Relaxed structures from a DFT study of CH3NC(CH3)NCO adsorbed on Cu(111)

They can include metastable forms and reference structures, such as a clean host or a free molecule. Learned potentials proposed many of the starting structures, and made any amorphous part.

A slab (C4Cu64H6N2O), relaxed in rev-vdW-DF2 with the first 32 atoms held:
77
Lattice="10.2041 0 0 -5.102 8.837 0 0 0 25" pbc="T T F"
Cu 1.276 0.736 6
Cu 3.826 0.736 6
Cu 6.378 0.736 6
Cu 8.929 0.736 6
Cu 0 2.946 6
Cu 2.551 2.946 6
Cu 5.102 2.946 6
Cu 7.653 2.946 6
Cu -1.276 5.155 6
Cu 1.275 5.155 6
Cu 3.826 5.155 6
Cu 6.378 5.155 6
Cu -2.551 7.364 6
Cu 0 7.364 6
Cu 2.551 7.364 6
Cu 5.102 7.364 6
Cu 0 0 8.083
Cu 2.551 0 8.083
Cu 5.102 0 8.083
Cu 7.653 0 8.083
Cu -1.276 2.209 8.083
Cu 1.275 2.209 8.083
Cu 3.826 2.209 8.083
Cu 6.378 2.209 8.083
Cu -2.551 4.418 8.083
Cu 0 4.418 8.083
Cu 2.551 4.418 8.083
Cu 5.102 4.418 8.083
Cu -3.827 6.628 8.083
Cu -1.276 6.628 8.083
Cu 1.276 6.628 8.083
Cu 3.826 6.628 8.083
Cu -0.032 1.493 10.149
Cu 2.518 1.485 10.14
Cu 1.236 3.706 10.133
Cu -0.035 5.908 10.148
Cu 2.525 5.91 10.137
Cu -3.853 8.109 10.15
Cu -1.3 8.106 10.136
Cu 1.25 8.119 10.132
Cu 3.799 8.118 10.138
Cu 5.07 1.511 10.18
Cu 7.622 1.51 10.167
Cu -1.317 3.711 10.161
Cu 3.815 3.685 10.178
Cu 6.332 3.689 10.173
Cu -2.576 5.889 10.168
Cu 5.094 5.895 10.169
Cu 1.222 0.744 12.212
Cu 3.752 0.717 12.176
Cu 6.341 0.727 12.193
Cu 8.895 0.747 12.205
Cu 7.604 2.929 12.22
Cu -0.035 2.965 12.202
Cu 2.462 2.951 12.176
Cu 1.274 5.179 12.194
Cu 3.768 5.188 12.195
Cu 6.313 5.178 12.235
Cu -2.583 7.385 12.201
Cu -0.01 7.414 12.192
Cu 2.522 7.388 12.209
Cu 5.059 7.386 12.208
Cu -1.21 5.232 12.276
Cu 4.981 2.913 12.353
N 7.121 4.136 13.851
C -1.913 4.862 14.094
N 5.204 3.028 14.353
H 3.353 2.112 14.666
C 6.276 3.603 14.821
O -1.448 5.205 15.161
C 4.223 2.43 15.256
H 4.631 1.538 15.76
H 3.876 3.147 16.017
C 6.633 3.691 16.271
H 7.656 3.323 16.426
H 6.64 4.742 16.595
H 5.938 3.12 16.895

A slab (C4Cu64H6N2O), relaxed in rev-vdW-DF2 with the first 32 atoms held:
77
Lattice="10.2041 0 0 -5.102 8.837 0 0 0 25" pbc="T T F"
Cu 1.276 0.736 6
Cu 3.826 0.736 6
Cu 6.378 0.736 6
Cu 8.929 0.736 6
Cu 0 2.946 6
Cu 2.551 2.946 6
Cu 5.102 2.946 6
Cu 7.653 2.946 6
Cu -1.276 5.155 6
Cu 1.275 5.155 6
Cu 3.826 5.155 6
Cu 6.378 5.155 6
Cu -2.551 7.364 6
Cu 0 7.364 6
Cu 2.551 7.364 6
Cu 5.102 7.364 6
Cu 0 0 8.083
Cu 2.551 0 8.083
Cu 5.102 0 8.083
Cu 7.653 0 8.083
Cu -1.276 2.209 8.083
Cu 1.275 2.209 8.083
Cu 3.826 2.209 8.083
Cu 6.378 2.209 8.083
Cu -2.551 4.418 8.083
Cu 0 4.418 8.083
Cu 2.551 4.418 8.083
Cu 5.102 4.418 8.083
Cu -3.827 6.628 8.083
Cu -1.276 6.628 8.083
Cu 1.276 6.628 8.083
Cu 3.826 6.628 8.083
Cu 2.533 1.493 10.136
Cu -1.302 3.696 10.136
Cu 1.254 3.706 10.134
Cu 3.8 3.701 10.138
Cu 6.348 3.694 10.142
Cu -2.582 5.905 10.149
Cu 5.071 5.908 10.144
Cu -3.859 8.12 10.135
Cu -0.052 1.478 10.173
Cu 5.093 1.476 10.164
Cu 7.635 1.473 10.184
Cu -0.037 5.913 10.156
Cu 2.52 5.934 10.171
Cu -1.299 8.108 10.151
Cu 1.233 8.11 10.156
Cu 3.785 8.136 10.184
Cu 1.285 0.758 12.174
Cu 3.782 0.754 12.205
Cu 6.339 0.774 12.226
Cu -0.01 3.001 12.171
Cu 2.526 2.971 12.201
Cu 5.063 2.97 12.202
Cu 7.615 2.986 12.19
Cu -1.346 5.142 12.201
Cu 1.23 5.162 12.203
Cu 3.794 5.17 12.205
Cu 6.328 5.165 12.218
Cu -2.627 7.373 12.2
Cu 2.515 7.369 12.23
Cu 5.082 7.369 12.188
Cu -0.141 7.321 12.28
Cu 8.971 0.8 12.356
N 1.731 8.406 13.858
C 0.542 7.71 14.104
N 8.752 0.677 14.354
H 0.359 1.676 14.652
C 7.692 0.083 14.826
O 0.058 7.401 15.172
C -0.46 1.26 15.255
H -0.033 0.505 15.934
H -0.888 2.082 15.852
C 2.267 8.781 16.28
H 6.376 0.368 16.485
H 2.2 7.718 16.55
H 8.116 0.436 16.911

A slab (C4Cu64H6N2O), relaxed in rev-vdW-DF2 with the first 32 atoms held:
77
Lattice="10.2041 0 0 -5.102 8.837 0 0 0 25" pbc="T T F"
Cu 1.276 0.736 6
Cu 3.826 0.736 6
Cu 6.378 0.736 6
Cu 8.929 0.736 6
Cu 0 2.946 6
Cu 2.551 2.946 6
Cu 5.102 2.946 6
Cu 7.653 2.946 6
Cu -1.276 5.155 6
Cu 1.275 5.155 6
Cu 3.826 5.155 6
Cu 6.378 5.155 6
Cu -2.551 7.364 6
Cu 0 7.364 6
Cu 2.551 7.364 6
Cu 5.102 7.364 6
Cu 0 0 8.083
Cu 2.551 0 8.083
Cu 5.102 0 8.083
Cu 7.653 0 8.083
Cu -1.276 2.209 8.083
Cu 1.275 2.209 8.083
Cu 3.826 2.209 8.083
Cu 6.378 2.209 8.083
Cu -2.551 4.418 8.083
Cu 0 4.418 8.083
Cu 2.551 4.418 8.083
Cu 5.102 4.418 8.083
Cu -3.827 6.628 8.083
Cu -1.276 6.628 8.083
Cu 1.276 6.628 8.083
Cu 3.826 6.628 8.083
Cu -0.02 1.498 10.141
Cu 7.627 1.492 10.137
Cu -1.3 3.695 10.144
Cu 6.348 3.694 10.146
Cu -2.573 5.906 10.148
Cu -0.023 5.904 10.146
Cu 5.066 5.906 10.149
Cu -3.862 8.12 10.139
Cu 1.249 8.12 10.126
Cu 3.795 8.116 10.143
Cu 2.546 1.472 10.2
Cu 5.047 1.473 10.188
Cu 1.244 3.716 10.175
Cu 3.793 3.697 10.151
Cu 2.5 5.896 10.173
Cu -1.309 8.13 10.152
Cu -0.035 7.414 12.098
Cu 1.224 0.755 12.207
Cu 6.386 0.791 12.174
Cu 8.902 0.761 12.207
Cu -0.035 2.955 12.214
Cu 2.518 2.971 12.202
Cu 5.07 2.981 12.201
Cu 7.621 2.969 12.212
Cu -1.324 5.144 12.191
Cu 3.794 5.172 12.216
Cu 6.339 5.17 12.211
Cu -2.635 7.374 12.167
Cu 2.553 7.391 12.189
Cu 5.062 7.383 12.215
Cu 3.807 0.735 12.441
Cu 1.231 5.178 12.401
N 0.064 7.168 14.006
C 0.717 5.98 14.215
N 4.046 0.284 14.411
H 3.093 2.115 14.778
C -0.459 8.057 14.908
O 1.012 5.401 15.244
C 3.481 1.259 15.344
H 2.645 0.828 15.921
H 4.238 1.633 16.053
C -0.351 7.828 16.388
H 0.09 6.853 16.607
H 0.276 8.613 16.842
H -1.344 7.899 16.857

A slab (C4Cu64H6N2O), relaxed in rev-vdW-DF2 with the first 32 atoms held:
77
Lattice="10.2041 0 0 -5.102 8.837 0 0 0 25" pbc="T T F"
Cu 1.276 0.736 6
Cu 3.826 0.736 6
Cu 6.378 0.736 6
Cu 8.929 0.736 6
Cu 0 2.946 6
Cu 2.551 2.946 6
Cu 5.102 2.946 6
Cu 7.653 2.946 6
Cu -1.276 5.155 6
Cu 1.275 5.155 6
Cu 3.826 5.155 6
Cu 6.378 5.155 6
Cu -2.551 7.364 6
Cu 0 7.364 6
Cu 2.551 7.364 6
Cu 5.102 7.364 6
Cu 0 0 8.083
Cu 2.551 0 8.083
Cu 5.102 0 8.083
Cu 7.653 0 8.083
Cu -1.276 2.209 8.083
Cu 1.275 2.209 8.083
Cu 3.826 2.209 8.083
Cu 6.378 2.209 8.083
Cu -2.551 4.418 8.083
Cu 0 4.418 8.083
Cu 2.551 4.418 8.083
Cu 5.102 4.418 8.083
Cu -3.827 6.628 8.083
Cu -1.276 6.628 8.083
Cu 1.276 6.628 8.083
Cu 3.826 6.628 8.083
Cu -0.026 1.486 10.15
Cu 7.622 1.482 10.137
Cu -1.307 3.707 10.147
Cu 1.251 3.7 10.145
Cu -2.58 5.918 10.145
Cu -0.032 5.916 10.144
Cu 2.516 5.91 10.138
Cu 5.072 5.906 10.127
Cu 1.232 8.123 10.144
Cu 3.801 8.116 10.147
Cu 2.523 1.486 10.152
Cu 5.072 1.521 10.197
Cu 3.825 3.685 10.189
Cu 6.337 3.687 10.152
Cu -3.839 8.102 10.177
Cu -1.324 8.114 10.177
Cu 6.326 5.148 12.099
Cu 6.348 0.745 12.204
Cu 1.24 0.762 12.214
Cu 3.787 0.764 12.196
Cu 8.897 0.751 12.214
Cu 7.65 2.927 12.163
Cu -0.03 2.964 12.209
Cu 2.499 2.961 12.203
Cu -1.284 5.18 12.192
Cu 1.232 5.178 12.21
Cu 3.741 5.191 12.17
Cu -0.032 7.39 12.214
Cu 2.506 7.39 12.203
Cu 5.048 7.408 12.199
Cu 5.078 2.986 12.448
Cu -2.584 7.388 12.406
N 6.444 5.392 14.005
C -3.083 6.564 14.209
N 5.322 3.442 14.412
H 4.232 1.688 14.784
C 5.935 4.498 14.908
O -2.761 7.134 15.235
C 4.761 2.467 15.348
H 5.551 1.976 15.942
H 4.042 2.933 16.042
C 6.073 4.713 16.387
H 6.669 5.604 16.602
H 5.077 4.83 16.843
H 6.539 3.834 16.857

A slab (C4Cu64H6N2O), relaxed in rev-vdW-DF2 with the first 32 atoms held:
77
Lattice="10.2041 0 0 -5.102 8.837 0 0 0 25" pbc="T T F"
Cu 1.276 0.736 6
Cu 3.826 0.736 6
Cu 6.378 0.736 6
Cu 8.929 0.736 6
Cu 0 2.946 6
Cu 2.551 2.946 6
Cu 5.102 2.946 6
Cu 7.653 2.946 6
Cu -1.276 5.155 6
Cu 1.275 5.155 6
Cu 3.826 5.155 6
Cu 6.378 5.155 6
Cu -2.551 7.364 6
Cu 0 7.364 6
Cu 2.551 7.364 6
Cu 5.102 7.364 6
Cu 0 0 8.083
Cu 2.551 0 8.083
Cu 5.102 0 8.083
Cu 7.653 0 8.083
Cu -1.276 2.209 8.083
Cu 1.275 2.209 8.083
Cu 3.826 2.209 8.083
Cu 6.378 2.209 8.083
Cu -2.551 4.418 8.083
Cu 0 4.418 8.083
Cu 2.551 4.418 8.083
Cu 5.102 4.418 8.083
Cu -3.827 6.628 8.083
Cu -1.276 6.628 8.083
Cu 1.276 6.628 8.083
Cu 3.826 6.628 8.083
Cu 5.07 1.497 10.14
Cu 7.619 1.492 10.137
Cu 3.795 3.702 10.14
Cu 6.342 3.703 10.139
Cu -2.59 5.907 10.124
Cu -0.033 5.911 10.139
Cu 2.52 5.911 10.145
Cu 5.07 5.91 10.14
Cu -1.306 8.122 10.136
Cu 1.243 8.121 10.148
Cu 3.792 8.118 10.139
Cu -0.017 1.489 10.2
Cu 2.497 1.483 10.182
Cu -1.3 3.691 10.155
Cu 1.234 3.695 10.16
Cu -3.866 8.148 10.178
Cu 8.85 0.741 12.181
Cu 3.813 0.758 12.184
Cu 6.333 0.76 12.216
Cu 2.536 2.99 12.187
Cu 5.065 2.972 12.212
Cu 7.594 2.968 12.188
Cu -1.324 5.191 12.179
Cu 1.238 5.195 12.194
Cu 3.787 5.181 12.215
Cu 6.336 5.177 12.203
Cu -2.576 7.365 12.155
Cu -0.037 7.387 12.209
Cu 2.504 7.384 12.217
Cu 5.045 7.371 12.186
Cu -0.046 2.984 12.258
Cu 1.237 0.762 12.393
H -2.535 8.014 14.447
N 1.207 0.771 14.459
N 0.026 2.744 14.581
C -0.545 3.701 15.113
C -3.264 8.47 15.132
C 0.61 1.636 15.204
H -4.018 7.702 15.374
O -1.102 4.66 15.481
H -2.736 8.768 16.051
C 0.494 1.539 16.701
H 0.196 0.525 17
H -0.242 2.25 17.095
H 1.466 1.752 17.174
